Relaxed crystal structures

ThRh3 (Pm-3m), relaxed in r2SCAN+rVV10:
{"group": "Pm-3m", "cell": {"a": 4.086}, "sites": [["Th", "1a", 0, 0, 0], ["Rh", "3c", 0, 0.5, 0.5]]}

YRh (Pm-3m), relaxed in r2SCAN+rVV10:
{"group": "Pm-3m", "cell": {"a": 3.402}, "sites": [["Y", "1a", 0, 0, 0], ["Rh", "1b", 0.5, 0.5, 0.5]]}

LaRh3B (Pm-3m), relaxed in r2SCAN+rVV10:
{"group": "Pm-3m", "cell": {"a": 4.243}, "sites": [["La", "1a", 0, 0, 0], ["Rh", "3c", 0, 0.5, 0.5], ["B", "1b", 0.5, 0.5, 0.5]]}

ThRh (Pm-3m), relaxed in r2SCAN+rVV10:
{"group": "Pm-3m", "cell": {"a": 3.54}, "sites": [["Th", "1a", 0, 0, 0], ["Rh", "1b", 0.5, 0.5, 0.5]]}

ZrRh (Pm-3m), relaxed in r2SCAN+rVV10:
{"group": "Pm-3m", "cell": {"a": 3.27}, "sites": [["Zr", "1a", 0, 0, 0], ["Rh", "1b", 0.5, 0.5, 0.5]]}

LuRh (Pm-3m), relaxed in r2SCAN+rVV10:
{"group": "Pm-3m", "cell": {"a": 3.318}, "sites": [["Lu", "1a", 0, 0, 0], ["Rh", "1b", 0.5, 0.5, 0.5]]}

Y5Th3Rh8 (Pm-3m), relaxed in r2SCAN+rVV10:
{"group": "Pm-3m", "cell": {"a": 6.93}, "sites": [["Y", "1a", 0, 0, 0], ["Y", "1b", 0.5, 0.5, 0.5], ["Y", "3d", 0.5, 0, 0], ["Th", "3c", 0, 0.5, 0.5], ["Rh", "8g", 0.252, 0.252, 0.252]]}

Lu3Y3Th2Rh8 (Pm-3m), relaxed in r2SCAN+rVV10:
{"group": "Pm-3m", "cell": {"a": 6.829}, "sites": [["Th", "1a", 0, 0, 0], ["Th", "1b", 0.5, 0.5, 0.5], ["Y", "3d", 0.5, 0, 0], ["Lu", "3c", 0, 0.5, 0.5], ["Rh", "8g", 0.2519, 0.2519, 0.2519]]}

HfRh (Pm-3m), relaxed in r2SCAN+rVV10:
{"group": "Pm-3m", "cell": {"a": 3.242}, "sites": [["Hf", "1a", 0, 0, 0], ["Rh", "1b", 0.5, 0.5, 0.5]]}

YZrRh2 (Pm-3m), relaxed in r2SCAN+rVV10:
{"group": "Pm-3m", "cell": {"a": 6.682}, "sites": [["Y", "1a", 0, 0, 0], ["Zr", "1b", 0.5, 0.5, 0.5], ["Y", "3d", 0.5, 0, 0], ["Zr", "3c", 0, 0.5, 0.5], ["Rh", "8g", 0.2629, 0.2629, 0.2629]]}

LaZrRh2 (Pm-3m), relaxed in r2SCAN+rVV10:
{"group": "Pm-3m", "cell": {"a": 6.836}, "sites": [["La", "1a", 0, 0, 0], ["Zr", "1b", 0.5, 0.5, 0.5], ["La", "3d", 0.5, 0, 0], ["Zr", "3c", 0, 0.5, 0.5], ["Rh", "8g", 0.2733, 0.2733, 0.2733]]}
